Relaxed structures from a DFT study of an adatom of Mo on free-standing monolayer MoS2 (2H) under 4% biaxial tension

They can include metastable forms and reference structures, such as a clean host or a free molecule. Learned potentials proposed many of the starting structures, and made any amorphous part.

A slab (Mo37S72, charge +1, net moment 1 μB), relaxed in r2SCAN+rVV10:
109
Lattice="19.7951 0 0 -9.8976 17.1431 0 0 0 19" pbc="T T F"
S 9.888 1.909 7.33
S 13.186 1.924 7.332
S 16.43 1.895 7.308
S -1.623 4.829 7.291
S 8.232 4.759 7.335
S 11.529 4.761 7.321
S 14.823 4.757 7.314
S -3.302 7.643 7.299
S 0.012 7.622 7.338
S 6.588 7.606 7.335
S 9.884 7.611 7.317
S 13.186 7.618 7.306
S -4.945 10.478 7.3
S -1.639 10.484 7.311
S 1.658 10.476 7.327
S 4.948 10.466 7.329
S 8.239 10.46 7.32
S 11.541 10.467 7.305
S -6.579 13.319 7.299
S -3.287 13.338 7.311
S 0.012 13.34 7.32
S 3.309 13.333 7.327
S 6.61 13.315 7.332
S 9.882 13.315 7.313
S 8.207 16.138 7.307
S -8.176 16.18 7.292
S -4.94 16.199 7.339
S -1.645 16.198 7.328
S 1.655 16.199 7.327
S 4.946 16.189 7.33
S 6.581 1.909 7.35
S 4.93 4.751 7.367
S 3.295 7.601 7.35
S 0.016 1.914 7.492
S 3.225 1.937 7.459
S 1.641 4.681 7.458
Mo 9.901 0.004 8.847
Mo 13.198 0.009 8.848
Mo 11.534 2.864 8.849
Mo 18.013 2.913 8.784
Mo 9.888 5.714 8.844
Mo 13.181 5.721 8.832
Mo 16.478 5.741 8.811
Mo -4.955 8.579 8.82
Mo -1.653 8.586 8.834
Mo 8.243 8.563 8.843
Mo 11.54 8.567 8.826
Mo -6.595 11.419 8.82
Mo -3.295 11.431 8.825
Mo 0.006 11.435 8.838
Mo 3.304 11.429 8.847
Mo 6.598 11.413 8.849
Mo 9.896 11.411 8.832
Mo -4.938 14.275 8.834
Mo -1.641 14.287 8.838
Mo 1.659 14.291 8.843
Mo 4.958 14.282 8.848
Mo 11.561 14.256 8.811
Mo 9.88 17 8.784
Mo 6.588 17.137 8.85
Mo 4.959 2.856 8.898
Mo 8.246 2.858 8.856
Mo 14.825 2.875 8.86
Mo -0.008 5.744 8.883
Mo 3.304 5.723 8.897
Mo 6.594 5.712 8.866
Mo 1.65 8.582 8.857
Mo 4.949 8.569 8.856
Mo 8.253 14.258 8.86
Mo -6.577 17.121 8.884
Mo -3.289 17.138 8.857
Mo 1.619 2.84 9.099
S -1.696 4.79 10.34
S 14.833 4.795 10.346
S -3.314 7.633 10.341
S 13.191 7.628 10.343
S -4.948 10.476 10.34
S 11.552 10.466 10.343
S -6.593 13.313 10.341
S 9.92 13.304 10.346
S -8.248 16.136 10.34
S 3.397 1.846 10.441
S 6.625 1.894 10.388
S 9.895 1.906 10.37
S 13.177 1.917 10.366
S 16.505 1.885 10.433
S 4.964 4.771 10.41
S 8.252 4.763 10.374
S 11.538 4.772 10.362
S 1.648 4.876 10.44
S 3.303 7.647 10.388
S 6.602 7.621 10.374
S 9.898 7.619 10.357
S -0.016 7.659 10.378
S -1.653 10.487 10.351
S 1.649 10.491 10.367
S 4.949 10.473 10.37
S 8.253 10.463 10.361
S -3.291 13.325 10.351
S 0.007 13.337 10.358
S 3.305 13.335 10.364
S 6.6 13.31 10.366
S -4.921 16.156 10.379
S -1.637 16.183 10.367
S 1.654 16.195 10.364
S 4.944 16.188 10.364
S 8.234 16.208 10.433
Mo 18.938 1.409 10.718
S 0.774 2.354 11.709

A slab (Mo37S72, charge +1, net moment 5 μB), relaxed in r2SCAN+rVV10:
109
Lattice="19.7951 0 0 -9.8976 17.1431 0 0 0 19" pbc="T T F"
S 9.898 1.908 7.244
S 8.25 4.763 7.245
S 11.546 4.763 7.245
S -3.301 7.619 7.243
S 0.001 7.615 7.246
S 3.302 7.619 7.243
S 6.602 7.617 7.244
S 9.898 7.617 7.245
S 13.194 7.617 7.244
S -4.949 10.474 7.243
S -1.65 10.476 7.24
S 1.651 10.476 7.24
S 4.95 10.474 7.243
S -3.302 13.335 7.246
S 0.001 13.334 7.24
S 3.303 13.335 7.246
S -1.648 16.193 7.243
S 1.649 16.193 7.243
S 0.001 1.894 7.322
S 3.308 1.909 7.27
S 6.602 1.909 7.252
S 13.194 1.909 7.252
S 16.489 1.909 7.27
S -1.655 4.76 7.259
S 1.656 4.76 7.259
S 4.955 4.762 7.252
S 14.842 4.762 7.252
S 8.251 10.471 7.252
S 11.546 10.471 7.252
S -6.602 13.329 7.259
S 6.604 13.329 7.259
S 9.898 13.324 7.27
S -8.257 16.196 7.322
S -4.947 16.197 7.259
S 4.948 16.197 7.259
S 8.258 16.196 7.322
Mo 0.001 0 8.849
Mo 3.33 0.012 8.797
Mo 6.61 0.002 8.77
Mo 9.898 0.002 8.762
Mo 13.186 0.002 8.77
Mo 16.466 0.012 8.797
Mo 1.676 2.877 8.797
Mo 4.962 2.864 8.78
Mo 8.253 2.86 8.766
Mo 11.543 2.86 8.766
Mo 14.834 2.864 8.78
Mo 18.12 2.877 8.797
Mo 0.001 5.718 8.773
Mo 3.307 5.722 8.77
Mo 6.604 5.716 8.766
Mo 9.898 5.714 8.764
Mo 13.192 5.716 8.766
Mo 16.489 5.723 8.77
Mo -1.65 8.573 8.761
Mo 1.651 8.573 8.761
Mo 4.951 8.57 8.762
Mo 8.249 8.566 8.766
Mo 11.547 8.566 8.766
Mo 14.845 8.57 8.762
Mo -3.298 11.427 8.761
Mo 0.001 11.428 8.758
Mo 3.299 11.427 8.761
Mo 6.595 11.418 8.77
Mo 9.898 11.414 8.78
Mo 13.201 11.418 8.77
Mo -4.945 14.283 8.773
Mo -1.647 14.286 8.761
Mo 1.648 14.286 8.761
Mo 4.946 14.284 8.773
Mo 8.244 14.253 8.796
Mo 11.552 14.253 8.796
S 3.327 1.92 10.307
S 6.615 1.908 10.29
S 9.898 1.905 10.283
S 13.181 1.908 10.29
S 16.469 1.921 10.307
S -1.662 4.792 10.297
S 1.663 4.792 10.297
S 4.961 4.774 10.29
S 8.253 4.764 10.284
S 11.544 4.764 10.284
S 14.836 4.774 10.29
S -3.302 7.628 10.283
S 0.001 7.627 10.282
S 3.303 7.628 10.283
S 6.6 7.618 10.283
S 9.898 7.614 10.284
S 13.196 7.618 10.283
S -4.942 10.469 10.283
S -1.648 10.477 10.278
S 1.649 10.477 10.278
S 4.943 10.469 10.283
S 8.243 10.46 10.29
S 11.553 10.46 10.29
S -6.578 13.307 10.297
S -3.291 13.329 10.282
S 0.001 13.332 10.278
S 3.292 13.329 10.282
S 6.579 13.307 10.297
S 9.898 13.301 10.307
S -4.915 16.186 10.297
S -1.64 16.189 10.283
S 1.641 16.189 10.283
S 4.916 16.186 10.297
S 0.001 1.997 10.359
S -8.166 16.143 10.359
S 8.168 16.144 10.358
Mo 0.001 -0.001 11.76

A slab (Mo37S72, charge +1, net moment 1 μB), relaxed in r2SCAN+rVV10:
109
Lattice="19.7951 0 0 -9.8976 17.1431 0 0 0 19" pbc="T T F"
S 0 2.119 7.717
S -1.614 16.178 7.834
S 1.615 16.178 7.834
S 3.367 1.896 7.889
S 6.63 1.938 7.865
S 9.898 1.937 7.856
S 13.165 1.938 7.865
S 16.429 1.896 7.889
S -1.678 4.763 7.893
S 1.678 4.763 7.893
S 4.973 4.786 7.896
S 8.261 4.808 7.891
S 11.535 4.808 7.891
S 14.822 4.786 7.896
S -3.309 7.608 7.899
S 0 7.587 7.894
S 3.309 7.608 7.899
S 6.624 7.652 7.921
S 9.898 7.67 7.934
S 13.172 7.652 7.921
S -1.646 10.438 7.879
S 1.647 10.438 7.879
S -4.949 10.456 7.907
S 4.95 10.456 7.907
S -6.552 13.306 7.936
S -3.265 13.296 7.866
S 0 13.295 7.85
S 3.265 13.296 7.866
S 6.552 13.306 7.936
S -8.023 16.102 7.907
S 8.024 16.102 7.907
S -4.851 16.175 7.881
S 4.852 16.175 7.881
S 8.296 10.532 7.975
S 11.499 10.532 7.975
S 9.898 13.432 8.095
Mo 9.898 17.138 8.869
Mo 3.463 0.003 9.444
Mo 6.684 0.008 9.367
Mo 9.898 0.006 9.359
Mo 13.112 0.008 9.367
Mo 16.332 0.003 9.444
Mo 1.701 2.835 9.382
Mo 18.094 2.835 9.382
Mo 4.988 2.874 9.404
Mo 8.266 2.885 9.388
Mo 11.53 2.885 9.388
Mo 14.808 2.874 9.404
Mo 0 5.684 9.41
Mo 3.313 5.712 9.417
Mo 6.615 5.736 9.422
Mo 9.898 5.746 9.427
Mo 13.181 5.736 9.422
Mo 16.482 5.712 9.417
Mo -1.647 8.546 9.411
Mo 1.648 8.546 9.411
Mo -4.945 8.563 9.429
Mo 4.946 8.563 9.429
Mo -6.571 11.411 9.449
Mo -3.273 11.405 9.405
Mo 0 11.401 9.39
Mo 3.274 11.405 9.405
Mo 6.572 11.411 9.449
Mo -4.858 14.259 9.412
Mo -1.621 14.268 9.371
Mo 1.622 14.269 9.371
Mo 4.859 14.259 9.412
Mo 8.256 8.603 9.466
Mo 11.54 8.603 9.466
Mo 9.898 11.499 9.54
Mo -8.073 14.303 9.552
Mo 8.074 14.303 9.552
S 0 1.633 10.71
S 3.354 1.918 10.924
S 6.645 1.914 10.904
S 9.898 1.91 10.896
S 13.15 1.914 10.904
S 16.441 1.918 10.924
S -1.658 4.721 10.914
S 1.659 4.721 10.913
S 4.971 4.769 10.934
S 8.258 4.772 10.933
S 11.538 4.772 10.933
S 14.825 4.769 10.934
S -3.292 7.605 10.941
S 0 7.586 10.93
S 3.293 7.605 10.941
S -4.908 10.454 10.947
S -1.633 10.452 10.923
S 1.633 10.452 10.923
S 4.909 10.453 10.947
S -3.226 13.31 10.92
S 0 13.314 10.899
S 3.226 13.31 10.92
S -4.755 16.191 10.914
S -1.6 16.184 10.888
S 1.6 16.184 10.888
S 4.755 16.191 10.914
S 6.596 7.626 10.958
S 9.898 7.63 10.975
S 13.199 7.626 10.958
S 8.234 10.501 11.002
S 11.561 10.501 11.002
S -6.447 13.258 10.976
S 6.448 13.258 10.976
Mo 9.898 16.309 11.003
S 9.898 13.574 11.095
S -7.612 15.998 11.283
S 7.613 15.998 11.283

A slab (Mo37S72, charge +1, net moment 3 μB), relaxed in r2SCAN+rVV10:
109
Lattice="19.7951 0 0 -9.8976 17.1431 0 0 0 19" pbc="T T F"
S 6.597 1.911 7.439
S 9.892 1.909 7.413
S 13.185 1.91 7.412
S 16.478 1.915 7.425
S 0.002 1.97 7.445
S -1.659 4.783 7.419
S 1.668 4.763 7.443
S 4.955 4.758 7.44
S 8.247 4.765 7.422
S 11.54 4.766 7.412
S 14.836 4.769 7.412
S -3.302 7.627 7.408
S 0.006 7.619 7.417
S 3.307 7.619 7.424
S 6.602 7.617 7.427
S 9.895 7.619 7.422
S 13.19 7.622 7.413
S -4.949 10.477 7.417
S -1.648 10.477 7.411
S 1.654 10.473 7.414
S 4.953 10.469 7.424
S 8.255 10.473 7.44
S 11.541 10.474 7.439
S -3.303 13.336 7.428
S 0 13.331 7.411
S 3.302 13.328 7.417
S 6.607 13.316 7.443
S -1.65 16.19 7.417
S 1.641 16.189 7.407
S 4.926 16.188 7.418
S 8.193 16.156 7.445
S 3.319 1.882 7.485
S -6.608 13.34 7.471
S 9.928 13.327 7.485
S -4.96 16.196 7.471
S -8.295 16.217 7.648
Mo 9.899 0.001 8.93
Mo 13.176 0.001 8.931
Mo 19.634 0.093 8.94
Mo 8.255 2.862 8.943
Mo 11.54 2.861 8.93
Mo 14.827 2.868 8.936
Mo -3.311 5.732 8.931
Mo -0.001 5.725 8.944
Mo 6.605 5.717 8.949
Mo 9.897 5.715 8.938
Mo 13.19 5.718 8.931
Mo -4.949 8.57 8.93
Mo -1.649 8.574 8.93
Mo 1.653 8.573 8.937
Mo 4.951 8.57 8.945
Mo 8.249 8.564 8.949
Mo 11.546 8.562 8.943
Mo -3.293 11.423 8.936
Mo 0.003 11.427 8.93
Mo 3.299 11.424 8.937
Mo -1.641 14.283 8.936
Mo 1.647 14.284 8.929
Mo 4.939 14.281 8.944
Mo 6.625 0.001 8.956
Mo 16.441 0.006 8.953
Mo 1.688 2.882 8.981
Mo 4.967 2.868 8.978
Mo 18.113 2.902 8.954
Mo 3.31 5.728 8.954
Mo -6.586 11.405 8.957
Mo 6.592 11.412 8.954
Mo 9.898 11.408 8.978
Mo 8.246 14.239 8.98
Mo -4.931 14.276 8.972
Mo 3.361 0.01 9.05
Mo 11.569 14.227 9.051
S 13.179 1.91 10.45
S 14.833 4.775 10.45
S -3.302 7.629 10.449
S 1.639 16.188 10.449
S 3.335 1.937 10.52
S 6.63 1.911 10.476
S 9.904 1.905 10.453
S 16.46 1.925 10.454
S -0.008 2.002 10.499
S -1.673 4.805 10.459
S 1.659 4.802 10.476
S 4.964 4.783 10.479
S 8.258 4.765 10.463
S 11.546 4.763 10.452
S -0.001 7.63 10.455
S 3.301 7.632 10.466
S 6.6 7.618 10.466
S 9.9 7.609 10.463
S 13.2 7.614 10.453
S 11.557 10.446 10.476
S -4.931 10.455 10.46
S -1.642 10.473 10.451
S 1.648 10.477 10.453
S 4.938 10.468 10.466
S 8.238 10.452 10.479
S -6.542 13.254 10.506
S -3.272 13.318 10.467
S 0.006 13.329 10.451
S 3.289 13.329 10.455
S 6.568 13.305 10.476
S 9.887 13.286 10.52
S 8.159 16.148 10.499
S -4.852 16.181 10.506
S -1.622 16.185 10.46
S 4.9 16.19 10.458
S -7.845 15.959 10.839
Mo -9.684 17.017 11.593

A slab (Mo37S72, charge +1, net moment 1 μB), relaxed in HSE06:
109
Lattice="19.6581 0 0 -9.829 17.0244 0 0 0 19" pbc="T T F"
S 9.819 1.896 7.339
S 13.097 1.911 7.344
S 16.317 1.887 7.321
S 8.173 4.726 7.344
S 11.448 4.728 7.33
S 14.719 4.724 7.325
S -1.613 4.794 7.306
S -3.279 7.591 7.308
S 0.011 7.568 7.349
S 6.541 7.553 7.344
S 9.814 7.558 7.326
S 13.094 7.566 7.314
S -4.91 10.406 7.307
S -1.628 10.412 7.319
S 1.647 10.404 7.337
S 4.913 10.394 7.339
S 8.18 10.388 7.33
S 11.461 10.394 7.314
S -6.533 13.227 7.308
S -3.264 13.246 7.319
S 0.012 13.248 7.328
S 3.288 13.243 7.337
S 6.565 13.224 7.344
S 9.813 13.222 7.325
S 8.155 16.025 7.321
S -8.122 16.068 7.306
S -4.908 16.088 7.349
S -1.634 16.086 7.337
S 1.645 16.088 7.337
S 4.916 16.08 7.341
S 6.535 1.896 7.361
S 4.894 4.717 7.378
S 3.271 7.548 7.361
S 0.019 1.902 7.515
S 3.199 1.926 7.476
S 1.629 4.645 7.476
Mo 9.833 0.004 8.848
Mo 17.888 2.893 8.795
Mo 9.819 5.675 8.844
Mo 13.089 5.682 8.834
Mo 16.362 5.704 8.814
Mo -4.921 8.521 8.82
Mo -1.642 8.528 8.835
Mo 8.186 8.504 8.844
Mo 11.46 8.508 8.827
Mo -6.548 11.34 8.82
Mo 9.827 11.332 8.833
Mo -3.272 11.352 8.825
Mo 0.006 11.357 8.838
Mo 3.281 11.351 8.848
Mo -4.904 14.176 8.835
Mo -1.629 14.188 8.838
Mo 1.647 14.192 8.844
Mo 11.482 14.155 8.814
Mo 9.811 16.883 8.796
Mo 13.108 0.01 8.85
Mo 4.925 2.836 8.902
Mo 8.189 2.838 8.857
Mo 11.454 2.844 8.85
Mo 14.721 2.857 8.865
Mo -0.01 5.705 8.889
Mo 3.28 5.684 8.902
Mo 6.548 5.672 8.868
Mo 1.638 8.524 8.859
Mo 4.914 8.51 8.857
Mo 6.551 11.335 8.85
Mo 4.924 14.185 8.85
Mo 8.197 14.158 8.865
Mo -6.532 17 8.889
Mo -3.267 17.019 8.859
Mo 6.547 17.021 8.854
Mo 1.613 2.823 9.113
S -1.691 4.762 10.338
S 14.728 4.767 10.341
S -3.293 7.584 10.334
S 9.829 7.567 10.349
S 13.099 7.577 10.335
S -4.914 10.404 10.332
S -1.642 10.416 10.343
S 11.473 10.394 10.335
S -6.546 13.218 10.334
S -3.268 13.232 10.343
S 9.854 13.209 10.341
S -8.189 16.016 10.338
S 3.38 1.829 10.439
S 6.58 1.88 10.383
S 9.826 1.892 10.363
S 13.083 1.904 10.362
S 16.388 1.876 10.428
S 4.932 4.739 10.405
S 8.195 4.73 10.367
S 11.457 4.74 10.355
S 1.635 4.851 10.439
S -0.017 7.61 10.373
S 3.28 7.596 10.382
S 6.556 7.569 10.367
S 1.637 10.419 10.36
S 4.913 10.401 10.363
S 8.195 10.39 10.354
S 0.007 13.245 10.35
S 3.282 13.243 10.357
S 6.552 13.216 10.361
S -4.885 16.042 10.373
S -1.625 16.07 10.36
S 1.643 16.082 10.357
S 4.912 16.077 10.359
S 8.18 16.092 10.428
Mo 18.808 1.401 10.742
S 0.787 2.348 11.694

A slab (Mo37S72, charge +1, net moment 5 μB), relaxed in HSE06:
109
Lattice="19.6581 0 0 -9.829 17.0244 0 0 0 19" pbc="T T F"
S 3.284 1.895 7.232
S 6.556 1.895 7.214
S 9.83 1.894 7.207
S 13.104 1.895 7.214
S 16.376 1.895 7.232
S -1.644 4.727 7.221
S 1.645 4.726 7.222
S 4.92 4.729 7.214
S 8.193 4.729 7.207
S 11.466 4.73 7.207
S 14.739 4.729 7.214
S -3.278 7.567 7.206
S 0.001 7.562 7.209
S 3.279 7.566 7.206
S 6.556 7.564 7.206
S 9.829 7.564 7.207
S 13.103 7.565 7.206
S -4.915 10.402 7.207
S -1.638 10.403 7.204
S 1.639 10.403 7.204
S 4.916 10.401 7.207
S 8.193 10.399 7.214
S 11.466 10.4 7.214
S -6.557 13.237 7.222
S -3.279 13.243 7.21
S 0.001 13.242 7.204
S 3.28 13.243 7.209
S 6.558 13.237 7.221
S 9.83 13.233 7.233
S -4.913 16.085 7.223
S -1.636 16.08 7.207
S 1.638 16.08 7.207
S 4.915 16.085 7.222
S 0.001 1.876 7.284
S -8.203 16.085 7.284
S 8.204 16.085 7.284
Mo 6.564 0.001 8.725
Mo 9.83 0.001 8.717
Mo 13.096 0.001 8.725
Mo 4.927 2.844 8.734
Mo 8.196 2.84 8.72
Mo 11.464 2.84 8.72
Mo 14.733 2.844 8.733
Mo -3.283 5.683 8.724
Mo 0.001 5.678 8.727
Mo 3.284 5.682 8.724
Mo 6.558 5.676 8.72
Mo 9.83 5.674 8.718
Mo 13.101 5.677 8.719
Mo -4.915 8.511 8.716
Mo -1.639 8.513 8.716
Mo 1.64 8.513 8.716
Mo 4.916 8.511 8.717
Mo 8.192 8.507 8.719
Mo 11.467 8.507 8.719
Mo -6.549 11.34 8.724
Mo -3.275 11.348 8.716
Mo 0.001 11.349 8.714
Mo 3.276 11.348 8.716
Mo 6.549 11.339 8.724
Mo 9.829 11.335 8.733
Mo -4.911 14.185 8.728
Mo -1.636 14.187 8.717
Mo 1.637 14.187 8.717
Mo 4.912 14.185 8.728
Mo 0 -0.001 8.81
Mo 3.305 0.011 8.752
Mo 16.355 0.011 8.752
Mo 1.663 2.855 8.751
Mo 17.997 2.856 8.75
Mo 8.187 14.156 8.751
Mo 11.472 14.157 8.752
S 6.57 1.895 10.236
S 9.83 1.892 10.229
S 13.09 1.895 10.236
S 4.926 4.741 10.236
S 8.196 4.731 10.23
S 11.464 4.731 10.23
S 14.733 4.741 10.235
S -1.65 4.759 10.243
S 1.652 4.758 10.243
S -3.279 7.575 10.229
S 0 7.574 10.229
S 3.28 7.574 10.229
S 6.554 7.565 10.229
S 9.829 7.561 10.229
S 13.105 7.566 10.229
S -4.908 10.397 10.229
S -1.636 10.404 10.225
S 1.637 10.404 10.225
S 4.909 10.397 10.229
S 8.186 10.387 10.235
S 11.472 10.388 10.235
S -6.533 13.215 10.244
S -3.269 13.237 10.23
S 0.001 13.239 10.226
S 3.27 13.237 10.23
S 6.534 13.214 10.243
S -4.881 16.075 10.243
S -1.628 16.077 10.23
S 1.63 16.076 10.23
S 4.883 16.074 10.244
S 3.305 1.908 10.254
S 16.355 1.908 10.253
S 0 1.982 10.295
S 9.829 13.208 10.253
S -8.112 16.033 10.296
S 8.113 16.032 10.297
Mo -0.001 0.001 11.796

A slab (Mo37S72), relaxed in HSE06:
109
Lattice="19.6581 0 0 -9.829 17.0244 0 0 0 19" pbc="T T F"
S 0.001 2.128 7.726
S 3.355 1.886 7.914
S 6.589 1.929 7.894
S 9.829 1.929 7.886
S 13.07 1.929 7.894
S 16.303 1.886 7.914
S -1.666 4.727 7.922
S 1.667 4.727 7.922
S 4.941 4.762 7.927
S 8.205 4.785 7.924
S 11.454 4.785 7.924
S 14.718 4.763 7.927
S 0 7.527 7.927
S -3.284 7.555 7.932
S 3.284 7.555 7.932
S -4.911 10.384 7.945
S -1.632 10.358 7.91
S 1.633 10.358 7.91
S 4.912 10.383 7.945
S -3.231 13.197 7.896
S 0 13.195 7.878
S 3.232 13.197 7.896
S -7.938 15.979 7.934
S 7.937 15.979 7.934
S -4.803 16.057 7.907
S -1.598 16.063 7.861
S 1.598 16.063 7.861
S 4.803 16.057 7.907
S 6.58 7.611 7.959
S 9.829 7.634 7.974
S 13.079 7.611 7.959
S 8.242 10.482 8.023
S 11.417 10.482 8.023
S -6.488 13.213 7.973
S 6.489 13.213 7.973
S 9.829 13.385 8.178
Mo 9.828 17.017 8.837
Mo 6.646 0.006 9.385
Mo 9.829 0.006 9.377
Mo 13.012 0.006 9.385
Mo 1.694 2.807 9.392
Mo 17.965 2.807 9.392
Mo 4.956 2.861 9.422
Mo 8.21 2.871 9.409
Mo 11.449 2.871 9.409
Mo 14.702 2.861 9.422
Mo 0 5.638 9.433
Mo 3.288 5.673 9.439
Mo 6.57 5.704 9.447
Mo 13.089 5.704 9.447
Mo 16.37 5.673 9.439
Mo -1.634 8.482 9.436
Mo 1.634 8.482 9.436
Mo -3.241 11.322 9.429
Mo 0 11.315 9.412
Mo 3.242 11.322 9.43
Mo -4.804 14.152 9.438
Mo -1.603 14.165 9.39
Mo 1.603 14.165 9.39
Mo 4.804 14.152 9.438
Mo 3.467 0.012 9.459
Mo 16.191 0.012 9.459
Mo 9.829 5.716 9.453
Mo -4.905 8.503 9.457
Mo 4.906 8.503 9.457
Mo 8.198 8.557 9.498
Mo 11.461 8.557 9.498
Mo -6.511 11.338 9.485
Mo 6.512 11.338 9.485
Mo 9.829 11.441 9.578
Mo -7.952 14.201 9.619
Mo 7.952 14.201 9.619
S 0 1.538 10.672
S 3.336 1.908 10.931
S 6.601 1.902 10.912
S 9.829 1.899 10.906
S 13.058 1.902 10.912
S 16.323 1.908 10.931
S -1.645 4.673 10.923
S 1.646 4.673 10.923
S 4.936 4.74 10.947
S 8.201 4.744 10.947
S 11.458 4.744 10.947
S 14.722 4.74 10.946
S 0 7.525 10.945
S -1.616 10.374 10.939
S 1.617 10.374 10.939
S -3.185 13.214 10.936
S 0 13.218 10.911
S 3.185 13.214 10.936
S -4.71 16.08 10.926
S -1.584 16.071 10.897
S 1.584 16.071 10.897
S 4.71 16.08 10.926
Mo 9.829 16.051 10.897
S -3.265 7.547 10.959
S 3.265 7.547 10.959
S 6.549 7.579 10.976
S 9.829 7.587 10.994
S 13.11 7.579 10.976
S -4.861 10.378 10.967
S 4.862 10.378 10.967
S 8.172 10.443 11.026
S 11.487 10.443 11.026
S -6.351 13.16 11.022
S 6.351 13.16 11.022
S 9.829 13.505 11.124
S -7.547 15.902 11.274
S 7.546 15.901 11.274

A slab (Mo37S72, net moment 2 μB), relaxed in HSE06:
109
Lattice="19.6581 0 0 -9.829 17.0244 0 0 0 19" pbc="T T F"
S 0 2.21 7.704
S -1.618 16.068 7.848
S 1.618 16.068 7.848
S 3.326 1.872 7.893
S 6.57 1.91 7.87
S 9.829 1.91 7.861
S 13.089 1.91 7.87
S 16.332 1.872 7.894
S 4.933 4.749 7.886
S 14.726 4.748 7.887
S -1.673 4.791 7.867
S 1.673 4.792 7.866
S 8.199 4.755 7.883
S 11.46 4.755 7.884
S -3.287 7.584 7.885
S 0 7.578 7.878
S 3.287 7.584 7.884
S 6.569 7.588 7.908
S 9.829 7.595 7.918
S 13.09 7.588 7.908
S -4.913 10.395 7.906
S -1.637 10.394 7.878
S 1.637 10.394 7.877
S 4.913 10.395 7.905
S -3.263 13.219 7.882
S 0 13.222 7.861
S 3.263 13.219 7.882
S -4.866 16.06 7.906
S 4.866 16.06 7.907
S 8.215 10.433 7.963
S 11.443 10.433 7.963
S -6.54 13.216 7.969
S 6.54 13.215 7.969
S -8.05 15.977 7.962
S 8.051 15.977 7.963
S 9.829 13.299 8.094
Mo 0.001 0.163 8.939
Mo 1.691 2.894 9.347
Mo 17.968 2.893 9.349
Mo 6.614 0.002 9.373
Mo 9.829 0.001 9.361
Mo 13.045 0.002 9.373
Mo 4.939 2.851 9.391
Mo 8.202 2.853 9.379
Mo 11.457 2.853 9.379
Mo 14.72 2.851 9.392
Mo -3.292 5.704 9.393
Mo 0 5.694 9.382
Mo 3.292 5.704 9.392
Mo 6.564 5.687 9.402
Mo 9.829 5.688 9.406
Mo 13.095 5.687 9.402
Mo -4.909 8.51 9.412
Mo -1.637 8.513 9.394
Mo 1.637 8.513 9.393
Mo 4.909 8.51 9.412
Mo 8.193 8.52 9.44
Mo 11.465 8.52 9.44
Mo -3.255 11.336 9.401
Mo 0 11.339 9.384
Mo 3.255 11.336 9.401
Mo 6.519 11.317 9.45
Mo -4.851 14.159 9.426
Mo -1.619 14.177 9.374
Mo 1.619 14.177 9.374
Mo 4.851 14.158 9.426
Mo -6.519 11.318 9.45
Mo 9.829 11.362 9.516
Mo -6.438 17.015 9.459
Mo 6.438 17.015 9.46
Mo -8.074 14.137 9.585
Mo 8.073 14.136 9.585
S 0.002 1.821 10.711
S 3.301 1.923 10.897
S 6.583 1.9 10.888
S 9.829 1.893 10.881
S 13.076 1.9 10.889
S 16.358 1.922 10.898
S -1.651 4.749 10.882
S 1.652 4.749 10.882
S 4.927 4.741 10.904
S 8.197 4.73 10.906
S 11.462 4.73 10.906
S 14.732 4.741 10.905
S -3.27 7.573 10.915
S 0 7.567 10.902
S 3.27 7.573 10.915
S 6.547 7.561 10.927
S 9.829 7.558 10.939
S 13.111 7.561 10.927
S -4.87 10.376 10.934
S -1.622 10.395 10.907
S 1.622 10.395 10.907
S 4.87 10.375 10.934
S -3.215 13.223 10.915
S 0 13.233 10.89
S 3.215 13.223 10.915
S -4.761 16.08 10.915
S -1.6 16.075 10.881
S 1.6 16.075 10.881
S 4.761 16.079 10.915
S 8.168 10.384 10.977
S 11.49 10.385 10.977
S -6.414 13.142 10.99
S 6.413 13.142 10.99
S 9.829 13.252 11.065
Mo 9.827 16.432 11.075
S -7.614 15.84 11.296
S 7.612 15.839 11.296
